Relaxed point defects in Cu2GeZnS2Te2 (C2)

Each is one defect in a periodic cell, named by the atoms that it adds and removes. Nearby atoms may have rearranged, and its site needn't be the most stable one. Unless it was free, the lattice is the bulk crystal's, which may come from another functional.

Cu in place of one Ge atom (Cu13Ge5S12Te12Zn6, charge -3), loosely relaxed in r2SCAN:
48
Lattice="-3.9939 5.6263 8.0967 -3.9939 -5.6263 8.0967 7.9487 0 8.0742" pbc="T T T"
Ge -0.013 -0.128 4.05
S -1.952 1.172 4.091
Zn -2.093 -3.173 6.015
Te 0.059 -1.632 6.15
Cu -1.939 2.327 6.089
Cu -3.992 -5.566 8.092
S -1.943 -4.407 8.087
Ge 3.982 -0.134 8.102
Cu -3.979 0.046 8.096
Cu -0.005 0.122 8.079
S -1.999 1.215 8.067
S 2.06 1.211 8.098
Te -0.104 -1.607 10.017
Zn -1.979 2.399 10.003
Te -4.072 4.006 10.046
Cu -2.07 -3.312 10.117
Zn 1.977 -3.18 10.113
Te -3.929 -1.616 10.088
Cu 1.973 2.307 10.144
Te 0.064 4.023 10.199
Te 4.023 -1.569 10.252
Cu -3.97 0.03 12.005
Cu -0.012 -5.556 12.128
S -2.061 -4.449 12.137
S 2.026 -4.432 12.119
Ge -0.04 -0.124 12.134
S -1.946 1.226 12.108
S 1.894 1.184 12.163
Cu 3.927 0.027 12.254
Te -4.037 -1.561 13.997
Cu 2.021 -3.308 14.149
Te -0.064 4.031 14.069
Zn -2.014 -3.199 14.159
Te 0.066 -1.624 14.241
Te 3.89 -1.611 14.183
Cu -1.999 2.324 14.151
Te 4.047 3.984 14.225
Zn 1.944 2.36 14.284
S 1.892 -4.435 16.164
Ge -4.038 -0.135 16.157
Cu -0.059 0.115 16.182
S -2.1 1.202 16.174
S 1.975 1.176 16.215
Te -0.083 -1.631 18.12
Zn 2.054 -3.181 18.249
Cu 1.896 2.316 18.177
Ge -0.029 -0.131 20.22
S 1.915 1.163 20.176

Cu in place of one Ge atom (Cu13Ge5S12Te12Zn6, charge -1, atomic moments summing to 1.6 μB), loosely relaxed in r2SCAN:
48
Lattice="-3.9939 5.6263 8.0967 -3.9939 -5.6263 8.0967 7.9487 0 8.0742" pbc="T T T"
Ge -0.001 -0.142 4.05
S -1.934 1.186 4.081
Zn -2.098 -3.191 6.029
Cu -1.947 2.312 6.093
Te 0.038 -1.632 6.152
Cu -3.992 -5.57 8.099
S -1.943 -4.412 8.1
Ge 3.973 -0.129 8.105
Cu -3.97 0.114 8.101
Cu 0.023 0.093 8.093
S -1.963 1.206 8.074
S 2.059 1.21 8.104
Te -3.932 -1.6 10.047
Te -0.098 -1.616 10.03
Zn -1.966 2.401 10.034
Te -4.06 3.993 10.041
Cu -2.089 -3.303 10.131
Zn 1.964 -3.193 10.104
Cu 1.984 2.323 10.124
Te 4.023 -1.591 10.24
Te 0.076 4.032 10.187
Cu -3.972 0.03 12.031
Cu 0.018 -5.562 12.146
S -2.059 -4.458 12.134
S 2.045 -4.418 12.133
Ge -0.019 -0.126 12.128
S -1.934 1.203 12.11
S 1.903 1.194 12.145
Cu 3.951 0.019 12.239
Te -4.047 -1.595 14.021
Cu 1.976 -3.288 14.138
Cu -2.031 2.321 14.128
Te -0.096 4.026 14.081
Zn -2.014 -3.223 14.157
Te 0.048 -1.607 14.244
Te 3.878 -1.592 14.222
Te 4.041 3.984 14.236
Zn 1.934 2.384 14.25
S 1.893 -4.441 16.158
Ge -4.03 -0.11 16.163
Cu -0.05 0.113 16.182
S -2.102 1.199 16.157
S 1.964 1.196 16.195
Te -0.083 -1.613 18.118
Zn 2.017 -3.196 18.218
Cu 1.916 2.306 18.174
Ge -0.032 -0.141 20.228
S 1.898 1.169 20.178

Cu in place of one Ge atom (Cu13Ge5S12Te12Zn6, charge -2, atomic moments summing to 0.8 μB), loosely relaxed in r2SCAN:
48
Lattice="-3.9939 5.6263 8.0967 -3.9939 -5.6263 8.0967 7.9487 0 8.0742" pbc="T T T"
Ge -0.012 -0.141 4.047
S -1.944 1.171 4.091
Zn -2.093 -3.168 6.032
Te 0.064 -1.642 6.144
Cu -1.911 2.354 6.079
S -1.978 1.215 8.037
S -1.945 -4.411 8.098
Ge 3.975 -0.126 8.116
Cu -3.977 0.093 8.133
Cu 0.009 0.101 8.069
S 2.06 1.21 8.104
Te -0.101 -1.608 10.022
Zn -1.971 2.395 9.991
Te -4.065 3.995 10.037
Cu -2.073 -3.313 10.123
Zn 1.962 -3.189 10.108
Te -3.929 -1.616 10.072
Cu 1.973 2.318 10.138
Te 0.065 4.031 10.188
Te 4.027 -1.596 10.252
Cu -3.981 0.06 12.008
Cu 0.003 -5.56 12.143
S -2.068 -4.458 12.137
S 2.032 -4.419 12.135
Ge -0.021 -0.129 12.129
S -1.921 1.219 12.087
S 1.899 1.186 12.153
Cu 3.951 0 12.258
Te -4.027 -1.547 13.997
Cu -2.004 2.309 14.127
Te -0.083 4.033 14.087
Cu 1.992 -3.305 14.151
Zn -2.02 -3.216 14.158
Te 0.052 -1.623 14.238
Te 3.867 -1.602 14.237
Te 4.051 3.982 14.228
Zn 1.942 2.379 14.261
Cu 3.952 -5.57 16.167
S 1.889 -4.44 16.173
Ge -4.036 -0.125 16.162
Cu -0.07 0.105 16.174
S -2.107 1.201 16.165
S 1.955 1.183 16.193
Te -0.088 -1.622 18.119
Cu 1.913 2.298 18.174
Zn 2.039 -3.185 18.256
Ge -0.033 -0.139 20.226
S 1.899 1.18 20.187

Zn in place of one S atom (Cu12Ge6S11Te12Zn7, charge -2), loosely relaxed in r2SCAN:
48
Lattice="-3.9939 5.6263 8.0967 -3.9939 -5.6263 8.0967 7.9487 0 8.0742" pbc="T T T"
Ge -0.005 0.141 4.221
Zn -2.216 -3.303 5.974
Te -0.097 -1.871 6.136
Cu -2.013 2.332 6.058
Ge 3.871 -0.181 8.007
Cu -0.057 -0.045 7.953
S 1.969 1.12 8.012
Ge -3.93 -0.136 8.058
Cu 7.615 0.012 8.064
S -2.02 1.174 8.062
Zn -2.25 -4.339 8.236
Te -0.011 -1.654 9.948
Zn 2.077 -3.271 10.009
Cu 1.962 2.214 10.002
Te 4.067 -1.618 10.147
Zn -2.008 2.512 10.057
Te 0.145 3.961 10.096
Te -4.028 4.134 10.099
Te -3.981 -1.717 10.151
Cu -1.975 -3.125 10.509
Cu 3.679 0.085 12.01
S 2.238 -4.422 12.088
Cu -3.969 -0.06 12.12
Ge -0.124 -0.148 12.079
S -2.028 1.187 12.061
S 1.75 1.204 12.071
S -1.571 -4.479 12.175
S 5.633 1.204 12.162
Te 3.823 -1.545 13.993
Te -0.078 3.962 13.991
Cu 1.981 -3.341 14.112
Zn -1.917 -3.227 14.092
Te -4.008 -1.666 14.123
Cu -2.03 2.291 14.104
Zn 1.988 2.395 14.139
Te 0.104 -1.589 14.199
Te 4.036 4.051 14.253
S 1.729 -4.418 16.131
S -1.84 1.149 16.122
Ge -3.964 0.056 16.186
Cu 0.161 0.051 16.154
S 2.117 1.21 16.175
Te -0.111 -1.632 18.052
Cu 2.047 2.359 18.191
Zn 1.838 -3.305 18.275
S 1.975 1.124 20.132
Ge 0.065 -0.183 20.162
Cu -3.649 -0.029 20.156

Zn in place of one S atom (Cu12Ge6S11Te12Zn7, charge -4), relaxed in r2SCAN:
48
Lattice="-3.9939 5.6263 8.0967 -3.9939 -5.6263 8.0967 7.9487 0 8.0742" pbc="T T T"
Ge 0.039 -0.133 4.168
Te -0.327 -2.05 6.085
Cu -2.035 2.369 6.104
Zn -2.529 -3.589 6.248
Cu -3.804 -5.129 7.916
Cu -0.094 -0.198 7.916
Ge -3.928 -0.11 8.1
Ge 3.887 -0.13 8.071
S 1.899 1.081 8.136
S -1.992 1.165 8.083
Zn -1.712 -4.01 8.475
Te -0.187 -2.096 9.728
Te -4.021 4.225 9.822
Zn 2.027 -3.357 9.96
Cu 2.01 2.249 10.115
Zn -2.092 2.516 10.128
Te 3.96 -1.587 10.217
Te 0.11 3.932 10.168
Te -4.072 -1.57 10.271
Cu -2.189 -3.091 10.787
Ge 0.011 0.061 11.716
S 2.144 -4.466 12.071
Cu 3.947 0.162 12.1
S -2.145 1.248 12.094
S 5.913 1.264 12.141
Cu -4.144 0.106 12.227
S 2.103 1.412 12.256
S -1.719 -4.487 12.369
Te 0.047 -1.542 13.963
Te 3.831 -1.504 14.031
Cu 1.929 -3.296 14.073
Te -0.132 3.947 14.098
Te -4.013 -1.624 14.162
Cu -2.131 2.308 14.167
Zn 2.049 2.514 14.248
Zn -1.93 -3.172 14.257
Te 4.07 4.174 14.3
Cu 0.248 -0.022 15.992
S 1.827 -4.431 16.102
S -1.765 1.055 16.081
Ge -3.887 0.005 16.227
S 2.113 1.235 16.231
Te -0.072 -1.645 17.937
Zn 1.9 -3.301 18.197
Cu 1.989 2.452 18.199
Ge -0.012 -0.23 20.102
Cu -3.787 -0.045 20.243
S 1.79 1.195 20.178

Zn in place of one Te atom (Cu12Ge6S12Te11Zn7, charge -2), loosely relaxed in r2SCAN:
48
Lattice="-3.9939 5.6263 8.0967 -3.9939 -5.6263 8.0967 7.9487 0 8.0742" pbc="T T T"
Ge -0.092 -0.071 3.639
S -2.006 1.306 4.084
Te 0.093 -1.541 5.891
Zn -1.886 -3.171 6.004
Cu -2.058 2.347 6.153
Cu 0.052 -0.032 7.963
S -1.873 -4.303 8.105
Ge 3.994 -0.126 8.08
S -2.062 1.013 8.059
S 2.044 1.182 8.064
Cu -3.99 -5.178 8.172
Zn -4.159 4.105 9.641
Te 0.124 -1.602 9.968
Zn 2.189 -3.239 10.125
Te 4.426 -1.726 10.123
Zn -2.754 2.155 10.096
Cu 1.741 2.358 10.099
Te -0.369 3.894 10.116
Cu -1.876 -3.206 10.155
Te -3.919 -1.663 10.163
Cu -3.921 0.127 12.036
S 1.942 -4.49 12.07
S -2.082 -4.409 12.083
Ge 0.05 -0.118 12.108
Cu 3.993 0.035 12.054
S -1.86 1.209 12.118
S 1.99 1.211 12.133
S -5.991 1.18 12.156
Te 3.887 -1.712 13.974
Te -4.077 -1.586 14.05
Te -0.055 4.016 14.049
Cu 1.939 -3.377 14.089
Zn -2.036 -3.225 14.115
Cu -2.017 2.331 14.136
Te 0.052 -1.64 14.201
Zn 2.027 2.409 14.262
Te 4.015 4.032 14.783
Ge 3.973 -0.255 16.072
Cu -0.055 0.048 16.103
S -2.062 1.21 16.147
S 1.847 -4.322 16.194
Ge -4.017 -0.125 16.206
S 2.047 1.046 16.205
Te -0.286 -1.616 18.02
Zn 1.792 -3.09 18.259
Cu 2.617 2.052 18.253
Cu -4.081 0.004 20.108
Ge -0.075 -0.273 20.34

Zn in place of one Cu atom (Cu11Ge6S12Te12Zn7, charge +1), loosely relaxed in r2SCAN:
48
Lattice="-3.9939 5.6263 8.0967 -3.9939 -5.6263 8.0967 7.9487 0 8.0742" pbc="T T T"
Ge -0.019 -0.102 4.082
S -1.935 1.213 4.054
Zn -1.998 -3.178 6.096
Cu -2.006 2.313 6.07
Te 0.079 -1.62 6.156
Ge 3.982 -0.101 8.046
S -1.93 -4.423 8.099
Ge -3.961 -0.145 8.106
Cu -0.012 0.068 8.089
S -2.063 1.193 8.077
S 2.062 1.196 8.094
Te -0.089 -1.605 10.032
Te -3.987 4.06 10.03
Cu -2.01 -3.32 10.118
Zn 1.92 -3.244 10.096
Cu 1.968 2.307 10.102
Zn -1.963 2.383 10.123
Te -3.914 -1.617 10.209
Te 3.956 -1.575 10.194
Te 0.07 4.011 10.192
Cu -0.023 -5.551 12.124
S -2.083 -4.439 12.125
S 2.035 -4.416 12.14
Ge -0.011 -0.131 12.144
Cu -3.977 0.062 12.146
S 1.908 1.193 12.117
Cu 3.966 0.098 12.16
S -1.926 1.196 12.152
Te -4.069 -1.615 14.082
Te 3.892 -1.603 14.071
Zn 1.969 2.446 14.128
Te -0.088 4.021 14.061
Cu 1.971 -3.311 14.153
Zn -2.008 -3.202 14.162
Te 0.062 -1.62 14.241
Cu -2.003 2.308 14.163
Te 4.043 4.015 14.224
Cu 3.946 -5.531 16.133
S 1.907 -4.422 16.167
Ge -4.013 -0.133 16.179
Cu -0.042 0.066 16.168
S -2.089 1.186 16.163
S 2.031 1.188 16.164
Te -0.101 -1.603 18.107
Zn 1.958 -3.187 18.201
Zn 1.963 2.419 18.195
Ge -0.068 -0.136 20.209
S 1.904 1.181 20.221

Zn in place of one Ge atom (Cu12Ge5S12Te12Zn7, charge -2), loosely relaxed in r2SCAN:
48
Lattice="-3.9939 5.6263 8.0967 -3.9939 -5.6263 8.0967 7.9487 0 8.0742" pbc="T T T"
Ge -0.015 -0.125 4.051
S -1.948 1.182 4.082
Zn -2.055 -3.173 6.032
Te 0.069 -1.625 6.15
Cu -1.957 2.332 6.08
S -1.939 -4.412 8.091
Ge 3.979 -0.125 8.085
Zn -3.975 -0.042 8.094
Cu 0.018 0.092 8.087
S -1.976 1.224 8.079
S 2.068 1.212 8.095
Te -0.094 -1.609 10.027
Zn -1.977 2.408 10.041
Te -4.068 4.008 10.044
Cu -2.037 -3.321 10.119
Zn 1.977 -3.185 10.109
Cu 1.965 2.312 10.128
Te -3.919 -1.639 10.162
Te 4.026 -1.58 10.208
Te 0.063 4.028 10.197
Cu -0.017 -5.553 12.132
S -2.071 -4.445 12.143
S 2.032 -4.433 12.115
Ge -0.029 -0.123 12.134
Cu -3.975 0.049 12.072
S -1.934 1.219 12.121
S 1.889 1.199 12.148
Cu 3.922 0.045 12.184
Te -4.048 -1.565 14.049
Cu 1.982 -3.315 14.142
Te 3.888 -1.632 14.103
Te -0.076 4.032 14.068
Zn -2.016 -3.195 14.16
Te 0.056 -1.619 14.237
Cu -2.001 2.318 14.154
Zn 1.951 2.39 14.248
Te 4.041 3.996 14.228
Cu 3.951 -5.563 16.17
S 1.89 -4.43 16.161
Ge -4.033 -0.122 16.179
Cu -0.069 0.089 16.179
S -2.105 1.201 16.172
S 1.96 1.198 16.198
Te -0.094 -1.623 18.12
Zn 2.017 -3.184 18.234
Cu 1.916 2.32 18.19
Ge -0.029 -0.126 20.22
S 1.908 1.175 20.187

Ge in place of one S atom (Cu12Ge7S11Te12Zn6, charge -2), loosely relaxed in r2SCAN:
48
Lattice="-3.9939 5.6263 8.0967 -3.9939 -5.6263 8.0967 7.9487 0 8.0742" pbc="T T T"
Ge 0.076 -0.124 4.061
S -1.878 1.201 4.072
Zn -2.047 -3.329 6.041
Te -0.007 -1.683 6.108
Cu -1.975 2.335 6.089
Ge -3.972 -0.143 8.085
Ge 3.892 -0.128 8.064
Cu -0.046 -0.019 8.06
S -2.058 1.18 8.08
S 1.953 1.165 8.13
Ge -2.08 -4.284 8.214
Zn 1.941 -3.211 10.023
Te -0.197 -1.729 9.973
Te -4.069 4.03 10.009
Cu 2.017 2.308 10.118
Zn -1.995 2.45 10.113
Te -3.965 -1.565 10.246
Te 4.013 -1.606 10.183
Te 0.11 3.971 10.168
Cu -2.104 -3.322 10.319
Ge 0.016 -0.061 12.025
S 2.051 -4.406 12.097
Cu 4.04 0.093 12.118
S -2.023 1.226 12.116
S 2.074 1.247 12.136
S -1.956 -4.448 12.243
Cu -4.043 0.105 12.196
Te 3.9 -1.586 14.035
Cu 1.977 -3.294 14.133
Te -4.021 -1.612 14.11
Zn 2.041 2.438 14.128
Te -0.067 3.99 14.056
Zn -1.989 -3.193 14.229
Te 0.064 -1.601 14.164
Cu -2.03 2.331 14.153
Te 4.07 4.073 14.243
Cu 0.061 0.049 16.132
S -1.979 1.147 16.14
S 2.068 1.211 16.144
Cu 3.781 -5.537 16.183
S 1.817 -4.416 16.156
Ge -4.056 -0.027 16.201
Te -0.069 -1.601 18.085
Cu 1.93 2.333 18.131
Zn 1.968 -3.218 18.226
S 1.864 1.21 20.128
Ge -0.039 -0.112 20.191
Cu -3.937 0.022 20.203

Ge in place of one Te atom (Cu12Ge7S12Te11Zn6, charge -2), loosely relaxed in r2SCAN:
48
Lattice="-3.9939 5.6263 8.0967 -3.9939 -5.6263 8.0967 7.9487 0 8.0742" pbc="T T T"
Cu 0.019 0.023 0.148
Ge 0.007 -0.291 3.801
S -1.89 1.172 4.066
Zn -1.967 -3.203 6.08
Te 0.059 -1.594 6.107
Cu -2.016 2.3 6.063
Cu -0.041 0.076 8.043
S -1.947 -4.424 8.13
Ge -3.979 -0.118 8.088
Ge 3.904 -0.07 8.074
S -2.07 1.192 8.091
S 1.906 1.292 8.089
Ge -4.125 3.999 9.912
Te -0.038 -1.586 10.014
Zn 2.047 -3.163 10.143
Te 4.148 -1.63 10.139
Cu 1.948 2.348 10.118
Zn -2.245 2.565 10.115
Cu -1.951 -3.305 10.153
Te -3.898 -1.622 10.193
Te 0.012 4.01 10.214
Cu -0.022 -5.545 12.134
S -2.076 -4.439 12.146
S 2.041 -4.426 12.149
Ge -0.043 -0.103 12.136
Cu -3.997 0.107 12.114
Cu 3.98 0.06 12.085
S -1.955 1.242 12.104
S 1.938 1.189 12.123
Zn -2.055 -3.188 14.13
Te -4.09 -1.557 14.073
Te 3.901 -1.608 14.056
Te -0.092 4.003 14.066
Cu 1.985 -3.323 14.184
Te 0.056 -1.634 14.237
Cu -2.042 2.308 14.155
Zn 1.981 2.426 14.165
Te 4.032 4.027 14.3
S 1.927 -4.444 16.174
Ge -4.005 -0.119 16.218
Cu -0.023 0.067 16.172
S -2.071 1.202 16.192
S 2.037 1.192 16.204
Te -0.076 -1.623 18.111
Zn 1.976 -3.245 18.233
Cu 2.159 2.354 18.233
Ge -0.04 -0.156 20.248
S 1.873 1.203 20.198

Ge in place of one Te atom (Cu12Ge7S12Te11Zn6, charge -1, atomic moments summing to 0.6 μB), relaxed in r2SCAN:
48
Lattice="-3.9939 5.6263 8.0967 -3.9939 -5.6263 8.0967 7.9487 0 8.0742" pbc="T T T"
Cu -0.021 0.06 0.111
Ge -0.026 -0.236 3.85
S -1.92 1.202 4.077
Zn -1.948 -3.195 6.087
Te 0.066 -1.574 6.114
Cu -2.025 2.315 6.085
S -1.943 -4.421 8.119
Ge -3.976 -0.142 8.085
Ge 3.97 -0.107 8.085
Cu -0.012 0.078 8.072
S -2.076 1.175 8.093
S 2.036 1.218 8.098
Ge -4.103 4.082 9.901
Te -0.015 -1.596 10.023
Cu -1.949 -3.295 10.142
Zn 2.053 -3.191 10.118
Cu 1.886 2.356 10.11
Zn -2.342 2.452 10.136
Te -3.907 -1.632 10.196
Te 4.173 -1.63 10.18
Te -0.09 3.987 10.191
Cu -0.025 -5.556 12.112
S -2.083 -4.446 12.127
S 2.043 -4.438 12.123
Ge -0.028 -0.11 12.135
Cu -3.987 0.07 12.139
Cu 3.967 0.076 12.111
S -1.945 1.22 12.139
S 1.921 1.198 12.122
Cu 1.967 -3.315 14.144
Zn -2.016 -3.219 14.135
Te -4.066 -1.599 14.103
Te 3.904 -1.627 14.05
Te -0.087 4.026 14.081
Te 0.056 -1.621 14.235
Cu -2.038 2.326 14.163
Zn 1.992 2.438 14.156
Te 4.036 4.058 14.275
S 1.886 -4.401 16.162
Ge -4.014 -0.113 16.216
Cu -0.004 0.073 16.17
S -2.065 1.195 16.181
S 2.06 1.196 16.187
Te -0.129 -1.606 18.112
Zn 1.935 -3.21 18.239
Cu 2.188 2.343 18.208
Ge -0.025 -0.135 20.225
S 1.911 1.208 20.201

Ge in place of one Cu atom (Cu11Ge7S12Te12Zn6, charge +3), relaxed in r2SCAN:
48
Lattice="-3.9939 5.6263 8.0967 -3.9939 -5.6263 8.0967 7.9487 0 8.0742" pbc="T T T"
S -1.955 1.218 4.041
Ge -0.04 -0.063 4.144
Zn -1.97 -3.127 6.143
Cu -2.006 2.315 6.052
Te 0.11 -1.62 6.177
Ge 3.978 -0.053 7.998
S -2.027 1.179 8.043
S -1.944 -4.449 8.094
Ge -3.879 -0.189 8.141
Cu 0.03 0.08 8.09
S 2.06 1.233 8.104
Te -0.052 -1.589 10.028
Te -3.866 4.046 10.03
Zn 1.831 -3.362 10.103
Cu -1.966 -3.329 10.11
Zn -1.883 2.245 10.116
Cu 1.926 2.338 10.11
Te -3.89 -1.654 10.227
Te 3.816 -1.562 10.199
Te 0.01 4.023 10.203
Cu -0.051 -5.545 12.144
S -2.094 -4.434 12.118
Cu -3.963 0.059 12.123
S 1.93 1.198 12.119
S 2.002 -4.427 12.168
Ge 0.023 -0.147 12.153
Cu 3.979 0.091 12.18
S -1.892 1.165 12.169
Zn -2.016 -3.171 14.149
Te -4.081 -1.607 14.059
Te 3.878 -1.614 14.081
Zn 1.962 2.501 14.094
Te -0.116 4.017 14.065
Cu 1.955 -3.313 14.171
Cu -2.005 2.283 14.161
Te 4.063 4.029 14.197
Te 0.065 -1.607 14.257
Cu 3.929 -5.545 16.124
S 1.913 -4.426 16.183
Ge -4.029 -0.154 16.169
Cu -0.038 0.094 16.171
S -2.115 1.167 16.151
S 2.003 1.219 16.23
Te -0.121 -1.615 18.079
Zn 1.95 -3.174 18.198
Ge 1.949 2.522 18.186
S 1.972 1.207 20.142
Ge -0.132 -0.163 20.168

Ge in place of one Cu atom (Cu11Ge7S12Te12Zn6, charge +1), loosely relaxed in r2SCAN:
48
Lattice="-3.9939 5.6263 8.0967 -3.9939 -5.6263 8.0967 7.9487 0 8.0742" pbc="T T T"
Ge -0.009 -0.066 4.045
S -1.971 1.201 4.105
Zn -1.916 -3.2 6.003
Te 0.114 -1.618 6.083
Cu -1.981 2.324 6.112
Cu -0.133 0.032 8.037
S -1.527 -4.346 8.084
Ge 3.702 -0.161 8.094
S -2.119 1.163 8.073
S 1.857 1.208 8.103
Te -0.062 -1.59 10.027
Te -4.07 4.081 9.998
Cu -1.94 -3.322 10.128
Zn 1.985 -3.206 10.107
Cu 1.93 2.294 10.132
Zn -1.992 2.408 10.068
Te -3.921 -1.715 10.179
Te 4.022 -1.614 10.202
Te 0.055 4.014 10.198
Cu -0.017 -5.551 12.129
S -2.062 -4.431 12.123
S 2.026 -4.413 12.147
Ge -0.015 -0.109 12.129
Cu -3.978 0.033 12.087
S -1.951 1.196 12.101
Cu 3.934 0.037 12.17
S 1.921 1.198 12.161
Te 3.902 -1.693 14.082
Te -4.042 -1.603 14.064
Cu -1.969 2.293 14.132
Te -0.091 4.022 14.067
Cu 1.932 -3.337 14.176
Zn -2.019 -3.206 14.16
Te 0.049 -1.612 14.215
Zn 1.945 2.406 14.209
Te 4.042 4.065 14.257
Ge 3.952 -5.17 16.149
S 1.494 -4.379 16.197
Ge -3.766 -0.155 16.168
Ge 3.948 -0.185 16.174
Cu 0.067 0.027 16.185
S -1.909 1.199 16.154
S 2.068 1.169 16.191
Te -0.138 -1.601 18.158
Cu 1.945 2.321 18.161
Zn 1.878 -3.199 18.269
Ge -0.041 -0.066 20.209
S 1.929 1.188 20.161

Ge in place of one Zn atom (Cu12Ge7S12Te12Zn5, charge +2), loosely relaxed in r2SCAN:
48
Lattice="-3.9939 5.6263 8.0967 -3.9939 -5.6263 8.0967 7.9487 0 8.0742" pbc="T T T"
Ge 0.073 -0.162 4.014
S -1.94 1.222 3.991
Zn -1.982 -3.204 6.049
Cu -2.036 2.344 6.009
Te 0.078 -1.61 6.137
S -2.066 1.215 8.039
Cu -3.963 -5.54 8.118
S -1.902 -4.421 8.081
Ge 3.899 -0.144 8.104
Cu -0.035 0.079 8.061
S 2.026 1.204 8.088
Te -0.098 -1.585 10.012
Te -4.041 4 10.014
Cu -1.966 -3.36 10.111
Zn 1.948 -3.195 10.123
Cu 1.925 2.255 10.107
Zn -1.969 2.415 10.103
Te -3.854 -1.634 10.183
Te 4.034 -1.622 10.199
Te 0.075 4.031 10.203
Cu -0.005 -5.538 12.134
S -2.054 -4.429 12.124
Ge -0.03 -0.129 12.14
Cu -3.998 0.061 12.143
Cu 3.939 0.107 12.087
S -1.944 1.197 12.143
S 1.88 1.194 12.133
S 2.03 -4.388 12.185
Te 3.924 -1.575 14.033
Te -4.068 -1.618 14.076
Te -0.088 4.048 14.075
Cu 2.008 -3.271 14.219
Zn -2.011 -3.197 14.159
Te 0.056 -1.622 14.24
Cu -2.002 2.301 14.165
Zn 1.941 2.429 14.158
Te 4.008 4.034 14.242
Ge 3.951 -0.074 16.107
S 1.951 -4.404 16.235
Ge -3.999 -0.128 16.174
Cu -0.031 0.075 16.166
S -2.077 1.197 16.182
S 2.026 1.209 16.19
Te -0.188 -1.605 18.11
Ge 1.957 -3.1 18.202
Cu 1.956 2.328 18.197
S 1.9 1.185 20.184
Ge -0.047 -0.071 20.269

Ge in place of one Zn atom (Cu12Ge7S12Te12Zn5, charge +1, atomic moments summing to 0.7 μB), loosely relaxed in r2SCAN:
48
Lattice="-3.9939 5.6263 8.0967 -3.9939 -5.6263 8.0967 7.9487 0 8.0742" pbc="T T T"
Ge 0.028 -0.145 4.089
S -1.919 1.163 4.264
Zn -1.994 -3.189 6.085
Te 0.088 -1.634 6.182
Cu -1.968 2.36 6.186
Ge 3.938 -0.14 8.017
S -1.934 -4.417 8.102
Cu -0.02 0.08 8.091
S -2.072 1.187 8.135
S 2.046 1.209 8.076
Te -0.088 -1.602 10.025
Te -4.064 4.057 10.039
Cu -2.015 -3.312 10.118
Zn 1.986 -3.169 10.093
Cu 2.005 2.303 10.096
Zn -2.009 2.454 10.136
Te -3.913 -1.603 10.218
Te 4.046 -1.57 10.168
Te 0.084 4.008 10.182
Cu -0.033 -5.55 12.104
S -2.075 -4.421 12.132
S 2.033 -4.427 12.086
Ge -0.028 -0.108 12.114
Cu 3.956 0.078 12.128
S -1.955 1.205 12.141
S 1.904 1.196 12.109
Cu -4.014 0.102 12.159
Cu 1.942 -3.267 14.043
Te -0.107 3.998 14.021
Te -4.062 -1.579 14.091
Te 3.893 -1.604 14.068
Zn 1.959 2.433 14.134
Zn -2.017 -3.187 14.159
Te 0.043 -1.591 14.214
Cu -2.009 2.276 14.167
Te 4.036 4.008 14.214
S 1.897 -4.47 15.96
Cu 3.951 -5.555 16.141
Ge 3.932 -0.094 16.149
Cu -0.009 0.096 16.149
Ge -4.005 -0.107 16.195
S -2.068 1.196 16.182
S 2.036 1.237 16.181
Te -0.086 -1.587 18.097
Ge 1.973 -3.302 18.217
Cu 1.957 2.348 18.197
Ge -0.023 -0.086 20.231
S 1.891 1.229 20.203
